Relaxed surfaces of CaGdO2 (R-3m)

Miller indices refer to the conventional cell with roughly a = 3.4 Å, c = 17.1 Å. A slab's termination, or an adsorbate's site, needn't be the most stable one. Unless it was free, the lattice is the bulk crystal's, which may come from another functional.

A (10-14) slab (6 Ca, 6 Gd and 12 O atoms), relaxed in r2SCAN:
24
Lattice="3.377 0 0 0 6.9111 0 0 0 27.4897" pbc="T T F"
Gd 1.689 5.096 7.526
Ca 1.689 1.674 7.68
O 0 3.353 7.792
O 0 6.886 7.881
O 1.689 5.118 10.019
O 1.689 1.646 10.082
Ca 0 3.377 10.101
Gd 0 6.831 10.152
O 0 3.397 12.459
O 0 6.741 12.536
Gd 1.689 1.641 12.595
Ca 1.689 5.038 12.558
Gd 0 3.245 14.895
Ca 0 6.759 14.931
O 1.689 1.488 15.03
O 1.689 5.056 14.953
Gd 1.689 4.965 17.337
Ca 1.689 1.509 17.388
O 0 3.24 17.408
O 0 6.679 17.471
O 1.689 4.911 19.609
O 1.689 1.533 19.698
Ca 0 3.212 19.81
Gd 0 6.701 19.962

A (10-17) slab (12 Ca, 12 Gd and 24 O atoms, net moment 0.1 μB), relaxed in r2SCAN:
48
Lattice="6.7909 0 0 -1.6771 8.871 0 0 0 26.6132" pbc="T T F"
Ca 1.742 1.643 7.3
O 0.185 0.267 8.417
O 3.282 0.28 8.42
Gd 0.059 7.469 8.478
Gd 3.447 7.799 8.555
O 1.819 6.219 9.194
O 5.084 6.183 9.157
Ca 3.432 4.476 9.435
Ca 0.03 4.381 9.494
O 1.73 2.805 10.062
O 5.128 2.841 10.184
Gd 0.052 1.229 10.481
Gd 3.417 1.251 10.479
O 3.455 8.433 10.822
O 0.06 8.455 10.989
Ca 5.153 6.724 11.444
Ca 1.751 6.729 11.451
O 0.044 5.126 11.739
O 3.438 5.128 11.76
Gd 1.745 3.526 12.426
Gd 5.128 3.535 12.443
O 0.041 1.741 12.829
O 3.46 1.745 12.833
Ca 5.147 0.142 13.307
Ca 1.75 0.151 13.304
O 1.758 7.427 13.77
O 5.18 7.428 13.772
Gd 0.092 5.637 14.178
Gd 3.475 5.649 14.206
O 1.783 4.034 14.862
O 5.173 4.036 14.875
Ca 0.066 2.439 15.169
Ca 3.469 2.432 15.165
O 5.161 0.715 15.622
O 1.765 0.731 15.781
Gd 1.803 7.908 16.123
Gd 5.169 7.932 16.12
O 0.092 6.319 16.444
O 3.493 6.369 16.621
Ca 5.195 4.773 17.119
Ca 1.785 4.679 17.181
O 3.403 2.933 17.419
O 0.133 2.969 17.453
Gd 1.772 1.353 18.052
Gd 5.16 1.681 18.134
O 3.614 0.004 18.188
O 6.713 0.013 18.19
Ca 3.477 7.469 19.242

A (1 0 -1 10) slab (8 Ca, 8 Gd and 16 O atoms, net moment 0.7 μB), relaxed in r2SCAN with the first 12 atoms held:
32
Lattice="3.377 0 0 0 11.3605 0 0 0 27.9004" pbc="T T F"
O 0 3.82 12.1
O 1.689 9.456 12.152
Gd 1.689 2.234 12.861
Ca 0 7.914 12.861
O 0 0.648 13.622
O 1.689 6.373 13.57
Gd 0 4.787 14.331
Ca 1.689 10.467 14.331
O 0 8.926 15.04
O 1.689 3.201 15.092
Ca 0 1.66 15.801
Gd 1.689 7.34 15.801
O 1.689 6.877 8.047
Gd 0 5.509 8.178
O 1.689 4.227 9.307
O 0 9.724 9.582
Gd 1.689 8.332 9.696
Ca 0 2.7 9.948
O 0 6.873 10.669
O 1.689 1.237 10.75
Gd 0 11.003 11.324
Ca 1.689 5.34 11.379
O 1.689 0.166 16.607
O 0 5.773 16.577
Ca 1.689 4.211 17.281
Gd 0 9.89 17.263
O 0 2.587 17.897
O 1.689 8.39 18.031
Gd 1.689 1.247 18.767
Ca 0 6.898 18.833
O 0 11.029 19.306
Ca 1.689 9.681 20.338

A (0001) slab (4 Ca, 4 Gd and 8 O atoms), relaxed in r2SCAN:
16
Lattice="3.377 0 0 0 5.8917 0 0 0 26.7172" pbc="T T F"
Ca 0 0.272 7.769
O 1.689 5.143 9.103
O 0 1.853 9.4
Gd 0 3.913 10.359
Gd 1.689 0.983 10.631
O 1.689 2.933 11.95
O 0 5.834 11.962
Ca 1.689 4.847 13.325
Ca 0 1.976 13.393
O 1.689 0.988 14.756
O 0 3.89 14.768
Gd 0 5.84 16.087
Gd 1.689 2.909 16.358
O 1.689 4.97 17.318
O 0 1.68 17.615
Ca 1.689 0.66 18.949
